Relaxed structures: I4/mmm Ca4P2O(001) on P42/mnm TiO2(100)

2 cells of Ca4P2O(001) on 3 of TiO2(100), with [010] along [010]; the film is strained by +2.3% and −1.0% in the plane and −0.1% along its normal. The learned potential PET-MAD placed the film on the substrate, for up to three pairs of terminations. DFT then relaxed up to 6 Å on each side of the interface, with the rest of the substrate held and the rest of the film rigid, and the same atoms of each slab alone.

The strained slab of I4/mmm Ca4P2O(001) alone (24 Ca, 6 O and 12 P atoms), relaxed in r2SCAN+rVV10:
42
Lattice="0 4.5875 0 -8.8722 0 0 0 0 33.6" pbc="T T F"
Ca -5.907 3.407 6.79
Ca -1.472 3.406 6.79
P -8.131 1.105 7.235
P -3.693 1.104 7.233
O -5.909 3.399 9.243
O -1.473 3.399 9.24
Ca -5.91 1.104 9.282
Ca -1.473 1.107 9.28
Ca -8.127 3.399 9.296
Ca -3.691 3.399 9.298
P -8.127 1.107 11.344
P -3.691 1.107 11.344
Ca -5.909 3.4 11.905
Ca -1.473 3.4 11.905
Ca -8.127 1.106 14.206
Ca -3.691 1.106 14.206
P -5.91 3.4 14.767
P -1.473 3.4 14.767
O -8.127 1.106 16.803
Ca -5.909 1.107 16.803
O -3.691 1.106 16.803
Ca -1.473 1.107 16.803
Ca -8.128 3.4 16.802
Ca -3.692 3.4 16.802
P -5.909 3.4 18.838
P -1.473 3.4 18.838
Ca -8.127 1.107 19.399
Ca -3.691 1.107 19.399
Ca -5.909 3.4 21.701
Ca -1.473 3.4 21.701
P -8.128 1.106 22.262
P -3.692 1.106 22.262
Ca -5.91 1.105 24.319
Ca -1.474 1.105 24.319
Ca -8.128 3.397 24.304
Ca -3.692 3.397 24.304
O -5.91 3.399 24.356
O -1.474 3.399 24.356
P -8.131 1.103 26.365
P -3.695 1.103 26.365
Ca -5.91 3.408 26.81
Ca -1.473 3.408 26.81
